Relaxed structures: P6/mmm SrPd5(0001) on Pm-3m Sc3InN(111)

4 cells of SrPd5(0001) on 3 of Sc3InN(111), with [2-1-10] along [1-21]; the film is strained by +1.2% and +1.2% in the plane and −0.9% along its normal. The learned potential PET-MAD placed the film on the substrate, for up to three pairs of terminations. DFT then relaxed up to 6 Å on each side of the interface, with the rest of the substrate held and the rest of the film rigid, and the same atoms of each slab alone.

The interface (15 In, 15 N, 60 Pd, 45 Sc and 12 Sr atoms), relaxed in r2SCAN+rVV10:
147
Lattice="0 10.9077 0 -9.4463 -5.4538 0 0 0 38.4" pbc="T T F"
N -6.301 -0.002 7.154
N -0.003 -0.002 7.154
N -3.152 5.452 7.154
Sc -6.299 -1.787 7.949
Sc -4.751 0.886 7.948
Sc -3.15 3.667 7.949
Sc -7.9 6.34 7.948
Sc -1.603 6.34 7.948
Sc -0.001 9.121 7.949
Sc -7.84 0.889 7.957
Sc -1.542 0.889 7.957
Sc -4.691 6.343 7.957
In -9.445 -1.823 8.16
In -6.296 3.631 8.16
In -3.147 9.085 8.16
N -3.149 1.811 9.358
N -6.298 7.265 9.358
N 0 7.265 9.358
Sc -7.87 -2.73 10.594
Sc -4.725 -2.728 10.593
Sc -9.445 -0.001 10.595
Sc -3.148 -0.001 10.595
Sc -7.873 2.726 10.593
Sc -4.722 2.724 10.594
Sc -1.576 2.726 10.593
Sc -6.297 5.453 10.595
Sc -1.573 8.178 10.594
In -6.297 -0.002 10.681
In -3.148 5.452 10.681
In 0.001 10.906 10.681
N -6.298 3.633 11.922
N 0 3.633 11.922
N -3.149 9.086 11.922
In -6.298 -3.636 13.189
Sc -7.872 -0.909 13.189
Sc -4.723 -0.909 13.189
Sc -1.574 -0.909 13.189
Sc -6.298 1.818 13.189
In -3.149 1.818 13.189
Sc 0 1.818 13.189
Sc -7.872 4.545 13.189
Sc -4.723 4.545 13.189
Sc -1.574 4.545 13.189
Sc -3.149 7.272 13.189
In 0 7.272 13.189
N -6.298 0 14.466
N -0.001 0 14.487
N -3.149 5.454 14.466
Sc -7.871 -4.541 15.74
In -3.135 -1.81 15.735
Sc -1.578 0.911 15.738
In -6.316 3.646 15.734
In -0.001 3.619 15.735
Sc -0.003 9.087 15.741
Sc -6.219 -1.815 15.779
Sc -7.911 0.836 15.78
Sc -4.768 0.978 15.777
Sc -3.232 3.64 15.777
Sc -1.538 6.292 15.78
Sc -4.681 6.432 15.779
N -6.274 -3.62 17.013
N -3.174 1.832 17.016
N -0.003 7.241 17.013
In -6.298 0.005 18.14
In -3.156 5.449 18.141
Sc -7.858 -2.735 18.239
Sc -3.151 0.013 18.235
Sc -7.888 2.715 18.235
Sc -1.589 2.722 18.236
Sc -6.297 5.471 18.234
Sc -1.561 8.172 18.239
In 0 0 18.504
Sc -4.62 2.664 18.948
Sc 0.001 5.575 18.959
Sc -4.825 8.118 18.959
Pd -2.615 -1.51 20.344
Pd -0.004 3.028 20.343
Pd -6.837 3.943 20.334
Pd -7.258 -4.184 20.382
Pd -6.898 -1.478 20.38
Pd -4.709 0.221 20.381
Pd -7.267 1.266 20.386
Pd -2.17 1.252 20.375
Pd -2.556 3.965 20.383
Pd -4.739 5.661 20.386
Pd -2.181 6.712 20.378
Pd -0.006 8.356 20.386
Pd -7.899 -2.658 22.591
Pd -6.305 -0.006 22.61
Pd -3.177 -0.032 22.593
Pd -7.796 2.736 22.593
Pd -1.562 2.764 22.592
Pd -6.275 5.382 22.593
Pd -3.15 5.46 22.61
Pd -1.654 8.161 22.592
Sr -0.001 10.902 22.744
Sr -4.762 -2.747 22.846
Sr -4.692 2.707 22.849
Sr -0.004 5.493 22.845
Pd -7.104 -4.1 24.774
Pd -7.083 -1.37 24.813
Pd -2.361 -1.363 24.794
Pd -4.724 0.003 24.812
Pd -7.096 1.36 24.814
Pd -2.349 1.353 24.783
Pd -0.003 2.721 24.794
Pd -7.09 4.09 24.802
Pd -2.368 4.084 24.811
Pd -4.73 5.46 24.813
Pd -2.359 6.813 24.814
Pd -0.005 8.196 24.773
Sr -4.727 -2.729 26.872
Sr -0.004 -0.002 26.872
Sr -4.727 2.725 26.872
Sr -0.004 5.452 26.872
Pd -7.875 -2.728 26.961
Pd -6.301 -0.002 26.962
Pd -3.152 -0.002 26.961
Pd -7.875 2.725 26.961
Pd -1.578 2.725 26.962
Pd -6.301 5.452 26.962
Pd -3.152 5.452 26.961
Pd -1.578 8.179 26.962
Pd -7.087 -4.091 29.113
Pd -7.086 -1.365 29.113
Pd -2.364 -1.364 29.113
Pd -4.726 -0.002 29.113
Pd -7.087 1.363 29.113
Pd -2.363 1.362 29.113
Pd -0.002 2.724 29.113
Pd -7.086 4.089 29.113
Pd -2.364 4.09 29.113
Pd -4.726 5.451 29.113
Pd -2.363 6.816 29.113
Pd -0.002 8.178 29.113
Sr -4.727 -2.725 30.976
Sr -0.004 0.002 30.976
Sr -4.727 2.729 30.976
Sr -0.004 5.456 30.976
Pd -7.877 -2.725 31.302
Pd -6.3 0.003 31.302
Pd -3.154 0.002 31.302
Pd -7.877 2.729 31.302
Pd -1.577 2.73 31.302
Pd -6.3 5.457 31.302
Pd -3.154 5.456 31.302
Pd -1.577 8.184 31.302

The strained slab of P6/mmm SrPd5(0001) alone (60 Pd and 12 Sr atoms), relaxed in r2SCAN+rVV10:
72
Lattice="0 10.9077 0 -9.4463 -5.4538 0 0 0 24" pbc="T T F"
Pd -7.091 -4.092 6.618
Pd -7.095 -1.364 6.623
Pd -2.367 -1.365 6.618
Pd -4.731 -0.004 6.619
Pd -7.09 1.363 6.618
Pd -2.371 1.363 6.623
Pd -0.008 2.723 6.618
Pd -7.094 4.089 6.625
Pd -2.368 4.089 6.618
Pd -4.731 5.451 6.617
Pd -2.372 6.816 6.624
Pd -0.008 8.177 6.617
Sr -4.731 -2.728 8.596
Sr -0.007 -0.002 8.596
Sr -4.731 2.724 8.597
Sr -0.009 5.451 8.597
Pd -7.881 -2.734 8.777
Pd -6.304 0.001 8.777
Pd -3.158 -0.006 8.777
Pd -7.883 2.719 8.777
Pd -1.58 2.728 8.777
Pd -3.16 5.446 8.777
Pd -6.302 5.456 8.777
Pd -1.579 8.183 8.777
Pd -7.093 -4.094 10.91
Pd -7.093 -1.367 10.906
Pd -2.37 -1.367 10.909
Pd -4.731 -0.003 10.909
Pd -7.093 1.36 10.91
Pd -2.369 1.36 10.907
Pd -0.008 2.724 10.909
Pd -7.093 4.087 10.906
Pd -2.37 4.087 10.91
Pd -4.731 5.451 10.91
Pd -2.369 6.814 10.906
Pd -0.008 8.178 10.91
Sr -4.732 -2.731 12.977
Sr -0.009 -0.004 12.977
Sr -4.732 2.723 12.977
Sr -0.009 5.45 12.977
Pd -7.88 -2.731 13.067
Pd -6.305 -0.004 13.068
Pd -3.157 -0.004 13.067
Pd -7.88 2.723 13.067
Pd -1.582 2.723 13.068
Pd -6.305 5.45 13.068
Pd -3.157 5.45 13.067
Pd -1.582 8.177 13.068
Pd -7.092 -4.093 15.219
Pd -7.091 -1.367 15.219
Pd -2.369 -1.366 15.219
Pd -4.73 -0.004 15.219
Pd -7.092 1.361 15.219
Pd -2.368 1.36 15.219
Pd -0.007 2.723 15.219
Pd -7.091 4.087 15.219
Pd -2.369 4.087 15.219
Pd -4.73 5.449 15.219
Pd -2.368 6.814 15.219
Pd -0.007 8.176 15.219
Sr -4.732 -2.727 17.082
Sr -0.008 0 17.082
Sr -4.732 2.727 17.082
Sr -0.008 5.454 17.082
Pd -7.882 -2.727 17.407
Pd -6.305 0.001 17.407
Pd -3.158 0 17.407
Pd -7.882 2.727 17.407
Pd -1.581 2.728 17.407
Pd -6.305 5.455 17.407
Pd -3.158 5.454 17.407
Pd -1.581 8.182 17.407

The interface (15 In, 15 N, 60 Pd, 45 Sc and 12 Sr atoms), relaxed in r2SCAN+rVV10:
147
Lattice="0 10.9077 0 -9.4463 -5.4538 0 0 0 38.4" pbc="T T F"
N -6.301 -0.002 7.103
N -0.003 -0.002 7.103
N -3.152 5.452 7.103
Sc -6.299 -1.787 7.898
Sc -7.84 0.889 7.907
Sc -4.751 0.886 7.897
Sc -1.542 0.889 7.907
Sc -3.15 3.667 7.898
Sc -7.9 6.34 7.897
Sc -4.691 6.343 7.907
Sc -1.603 6.34 7.897
Sc -0.001 9.121 7.898
In -9.445 -1.823 8.11
In -6.296 3.631 8.11
In -3.147 9.085 8.11
N -3.149 1.811 9.307
N -6.298 7.265 9.307
N 0 7.265 9.307
Sc -7.87 -2.73 10.543
Sc -4.725 -2.728 10.542
Sc -9.445 -0.001 10.544
Sc -3.148 -0.001 10.544
Sc -7.873 2.726 10.542
Sc -4.722 2.724 10.543
Sc -1.576 2.726 10.542
Sc -6.297 5.453 10.544
Sc -1.573 8.178 10.543
In -6.297 -0.002 10.63
In -3.148 5.452 10.63
In 0.001 10.906 10.63
N -6.298 3.633 11.871
N 0 3.633 11.871
N -3.149 9.086 11.871
In -6.298 -3.636 13.138
Sc -7.872 -0.909 13.138
Sc -4.723 -0.909 13.138
Sc -1.574 -0.909 13.138
Sc -6.298 1.818 13.138
In -3.149 1.818 13.138
Sc 0 1.818 13.138
Sc -7.872 4.545 13.138
Sc -4.723 4.545 13.138
Sc -1.574 4.545 13.138
Sc -3.149 7.272 13.138
In 0 7.272 13.138
N -6.294 0.003 14.425
N -3.154 5.457 14.423
N -0.001 10.902 14.425
Sc -7.87 -4.538 15.682
Sc -6.302 -1.824 15.682
In -3.149 -1.818 15.728
Sc -7.881 0.909 15.681
Sc -1.579 0.916 15.68
In -6.298 3.636 15.728
Sc -3.148 3.631 15.683
In 0 3.636 15.72
Sc -4.711 6.356 15.747
Sc -1.57 6.364 15.683
Sc -4.741 0.901 15.753
Sc -0.002 9.108 15.753
N -6.314 -3.627 16.961
N -9.445 1.797 16.961
N -3.131 1.826 16.961
In -6.275 0.012 18.236
In -3.167 5.464 18.234
In 0 10.882 18.236
Sc -7.84 -2.746 18.299
Sc -4.79 -2.664 18.33
Sc -3.059 0.026 18.333
Sc -7.85 2.635 18.333
Sc -1.606 2.71 18.292
Sc -4.658 2.787 18.332
Sc -6.385 5.48 18.329
Sc -0.001 5.489 18.293
Sc -1.595 8.094 18.331
Pd -7.855 -4.462 20.332
Pd -6.363 -1.874 20.332
Pd -7.962 0.882 20.33
Pd -1.598 0.999 20.33
Pd -6.298 3.643 20.303
Pd -3.088 3.577 20.333
Pd -1.494 6.339 20.333
Pd -3.155 9.085 20.303
Sr -4.796 0.868 21.27
Sr -4.659 6.325 21.273
Sr -0.002 9.172 21.271
Sr 0 3.635 21.362
Pd -7.067 -3.193 22.662
Pd -4.721 -1.847 22.687
Pd -7.076 -0.446 22.713
Pd -2.393 -0.446 22.666
Pd -0.004 0.895 22.713
Pd -7.109 2.293 22.666
Pd -2.388 2.258 22.676
Pd -4.731 3.61 22.678
Pd -7.059 5.01 22.688
Pd -2.369 5.003 22.694
Pd -0.002 6.391 22.675
Pd -2.344 7.744 22.678
Pd -7.852 -4.518 24.876
Pd -6.311 -1.851 24.876
Pd -3.142 -1.806 24.874
Pd -7.887 0.932 24.876
Pd -1.602 0.908 24.876
Pd -6.304 3.622 24.874
Pd -3.145 3.631 24.876
Pd -1.568 6.359 24.875
Sr -4.736 0.901 25.105
Sr -0.005 3.636 25.142
Sr -4.718 6.358 25.105
Sr -0.001 9.102 25.106
Pd -7.088 -3.18 27.059
Pd -4.727 -1.819 27.058
Pd -7.091 -0.454 27.057
Pd -2.365 -0.453 27.059
Pd -0.004 0.908 27.058
Pd -7.088 2.274 27.059
Pd -2.368 2.273 27.057
Pd -4.727 3.635 27.058
Pd -7.091 5 27.057
Pd -2.365 5.001 27.059
Pd -0.004 6.362 27.058
Pd -2.368 7.727 27.057
Pd -7.873 -4.54 29.198
Pd -6.298 -1.813 29.199
Pd -3.15 -1.813 29.198
Pd -7.873 0.914 29.198
Pd -1.575 0.914 29.199
Pd -6.298 3.641 29.199
Pd -3.15 3.641 29.198
Pd -1.575 6.368 29.199
Sr -4.725 0.914 29.307
Sr -0.002 3.641 29.307
Sr -4.725 6.368 29.307
Sr -0.002 9.095 29.307
Pd -7.088 -3.175 31.369
Pd -4.729 -1.81 31.37
Pd -7.095 -0.449 31.368
Pd -2.365 -0.448 31.369
Pd -0.006 0.917 31.37
Pd -7.088 2.278 31.369
Pd -2.371 2.277 31.368
Pd -4.729 3.644 31.37
Pd -7.095 5.004 31.368
Pd -2.365 5.005 31.369
Pd -0.006 6.371 31.37
Pd -2.371 7.731 31.368

The strained slab of P6/mmm SrPd5(0001) alone (60 Pd and 12 Sr atoms), relaxed in r2SCAN+rVV10:
72
Lattice="0 10.9077 0 -9.4463 -5.4538 0 0 0 24" pbc="T T F"
Pd -7.886 -4.541 6.578
Pd -6.3 -1.814 6.577
Pd -7.863 0.909 6.578
Pd -1.563 0.914 6.577
Pd -6.294 3.626 6.577
Pd -3.155 3.635 6.578
Pd -1.586 6.371 6.577
Pd -3.149 9.075 6.578
Sr -4.718 0.904 6.93
Sr -0.003 3.642 6.93
Sr -4.732 6.36 6.93
Sr 0.001 9.088 6.93
Pd -7.087 -3.182 8.779
Pd -4.725 -1.82 8.782
Pd -7.086 -0.456 8.785
Pd -2.363 -0.456 8.776
Pd -0.002 0.908 8.788
Pd -7.086 2.271 8.783
Pd -2.363 2.271 8.782
Pd -4.725 3.634 8.785
Pd -7.087 4.998 8.779
Pd -2.364 4.998 8.779
Pd -0.002 6.362 8.779
Pd -2.364 7.725 8.788
Pd -6.3 -1.823 10.935
Pd -3.149 -1.813 10.935
Pd -7.875 0.91 10.935
Pd -1.581 0.903 10.935
Pd -6.302 3.634 10.935
Pd -3.148 3.637 10.935
Pd -7.869 6.363 10.935
Pd -1.575 6.356 10.935
Sr -4.727 0.908 11.026
Sr -0.001 3.631 11.026
Sr -4.723 6.361 11.026
Sr -0.002 9.088 11.026
Pd -7.085 -3.184 13.093
Pd -4.725 -1.823 13.092
Pd -7.089 -0.458 13.091
Pd -2.362 -0.457 13.093
Pd -0.002 0.903 13.092
Pd -7.085 2.27 13.093
Pd -2.366 2.269 13.091
Pd -4.725 3.63 13.092
Pd -7.089 4.996 13.091
Pd -2.362 4.997 13.093
Pd -0.002 6.357 13.092
Pd -2.366 7.722 13.091
Pd -7.871 -4.544 15.232
Pd -6.296 -1.817 15.233
Pd -3.147 -1.817 15.232
Pd -7.871 0.91 15.232
Pd -1.573 0.91 15.233
Pd -6.296 3.637 15.233
Pd -3.147 3.637 15.232
Pd -1.573 6.364 15.233
Sr -9.445 -1.817 15.341
Sr -4.722 0.91 15.341
Sr -9.445 3.637 15.341
Sr -4.722 6.364 15.341
Pd -7.085 -3.18 17.403
Pd -4.727 -1.814 17.404
Pd -7.092 -0.454 17.402
Pd -2.362 -0.453 17.403
Pd -0.004 0.913 17.404
Pd -7.085 2.274 17.403
Pd -2.369 2.273 17.402
Pd -4.727 3.64 17.404
Pd -7.092 5 17.402
Pd -2.362 5.001 17.403
Pd -0.004 6.367 17.404
Pd -2.369 7.727 17.402

The interface (15 In, 15 N, 60 Pd, 45 Sc and 12 Sr atoms), relaxed in r2SCAN+rVV10:
147
Lattice="0 10.9077 0 -9.4463 -5.4538 0 0 0 38.4" pbc="T T F"
In -9.439 1.816 7.48
In -3.142 1.816 7.48
In -6.29 7.27 7.48
Sc -7.821 -0.884 7.56
Sc -4.764 -0.883 7.568
Sc -6.298 1.76 7.566
Sc 0 1.76 7.566
Sc -7.913 4.571 7.568
Sc -4.672 4.57 7.56
Sc -1.615 4.571 7.568
Sc -3.149 7.214 7.566
Sc -1.523 10.024 7.56
N -6.299 -0.005 8.83
N -3.15 5.448 8.83
N -0.001 10.902 8.83
Sc -7.875 -4.545 10.11
In -9.445 -1.82 10.08
Sc -6.296 -1.82 10.11
Sc -7.872 0.906 10.111
Sc -4.726 0.909 10.11
Sc -1.574 0.906 10.111
Sc -9.445 3.633 10.11
In -6.296 3.634 10.08
Sc -3.148 3.634 10.11
Sc -4.723 6.36 10.111
Sc -1.578 6.363 10.11
In -3.147 9.088 10.08
N -3.149 1.816 11.384
N -6.298 7.269 11.384
N 0 7.269 11.384
Sc -7.872 -2.727 12.66
Sc -4.723 -2.727 12.66
In -6.298 0 12.66
Sc -3.149 0 12.66
In 0 0 12.66
Sc -7.872 2.727 12.66
Sc -4.723 2.727 12.66
Sc -1.574 2.727 12.66
Sc -6.298 5.454 12.66
In -3.149 5.454 12.66
Sc 0 5.454 12.66
Sc -1.574 8.181 12.66
N -9.439 -1.809 13.946
N -6.301 3.625 13.946
N -3.147 9.088 13.95
In -3.135 1.75 15.121
In -6.232 7.294 15.122
Sc -4.72 -0.911 15.214
Sc -3.119 7.265 15.202
In -0.037 7.293 15.161
Sc -1.555 9.976 15.202
Sc -9.31 -3.633 15.256
Sc -7.921 -0.815 15.254
Sc -6.403 1.814 15.254
Sc -4.657 4.426 15.256
Sc -1.606 4.454 15.285
Sc -7.809 4.618 15.284
N -0.038 0.003 16.384
N -3.17 5.485 16.386
N -6.307 0.006 16.47
N -3.114 2.244 17.317
N -6.649 7.031 17.318
Sc -6.32 -1.9 17.705
In -9.429 -1.777 17.692
Sc -4.661 0.971 17.704
Sc -1.541 1.001 17.71
In -6.323 3.603 17.692
Sc -4.786 6.29 17.71
Sc -9.398 3.694 17.765
Sc -1.599 6.295 17.764
In -3.173 -1.803 18.084
N -9.315 1.744 18.134
Sc -7.644 0.779 18.373
Sc -7.824 -4.487 18.817
Sc -3.173 3.572 18.81
Pd -7.851 -1.684 19.93
Pd -5.329 -0.557 19.882
Pd -0.657 2.147 19.942
Pd -5.613 2.192 19.93
Pd -5.333 4.954 19.942
Pd -3.132 6.62 19.889
Pd -0.998 10.314 19.889
Pd -7.857 3.939 20.006
Pd -1.041 4.839 20.006
Pd -5.583 -3.223 20.061
Pd -3.147 0.996 20.06
Pd -0.507 7.568 20.082
Pd -9.401 -1.862 22.195
Pd -6.356 -1.688 22.18
Pd -4.861 0.899 22.18
Pd -1.405 0.881 22.187
Pd -6.234 3.624 22.195
Pd -4.612 6.235 22.187
Pd -1.625 6.356 22.197
Pd -0.017 9.142 22.197
Sr -3.171 -1.802 22.319
Sr -7.92 0.941 22.396
Sr -3.104 3.554 22.495
Sr -7.776 6.37 22.497
Pd -3.136 0.899 24.343
Pd -5.492 7.725 24.343
Pd -7.856 -1.816 24.41
Pd -5.492 -0.462 24.405
Pd -5.501 2.262 24.41
Pd -0.765 2.26 24.411
Pd -7.856 3.637 24.39
Pd -5.485 4.991 24.411
Pd -0.777 4.99 24.39
Pd -3.135 6.375 24.416
Pd -0.768 7.719 24.372
Pd -0.788 10.44 24.416
Sr -7.859 0.904 26.466
Sr -3.136 3.631 26.466
Sr -7.859 6.358 26.466
Sr -3.136 9.085 26.466
Pd -9.432 -1.823 26.556
Pd -6.284 -1.822 26.555
Pd -4.709 0.904 26.556
Pd -1.561 0.905 26.555
Pd -9.432 3.631 26.556
Pd -6.284 3.632 26.555
Pd -4.709 6.358 26.556
Pd -1.561 6.359 26.555
Pd -7.857 -1.823 28.707
Pd -5.495 -0.458 28.708
Pd -3.134 0.904 28.707
Pd -5.496 2.269 28.708
Pd -0.772 2.269 28.708
Pd -7.857 3.631 28.707
Pd -5.495 4.995 28.708
Pd -0.772 4.996 28.708
Pd -3.134 6.358 28.707
Pd -5.496 7.723 28.708
Pd -0.772 7.722 28.708
Pd -0.772 10.45 28.708
Sr -7.859 0.908 30.57
Sr -3.136 3.635 30.57
Sr -7.859 6.362 30.57
Sr -3.136 9.089 30.57
Pd -9.432 -1.818 30.896
Pd -6.285 -1.819 30.896
Pd -4.708 0.909 30.896
Pd -1.562 0.908 30.896
Pd -9.432 3.636 30.896
Pd -6.285 3.635 30.896
Pd -4.708 6.363 30.896
Pd -1.562 6.362 30.896
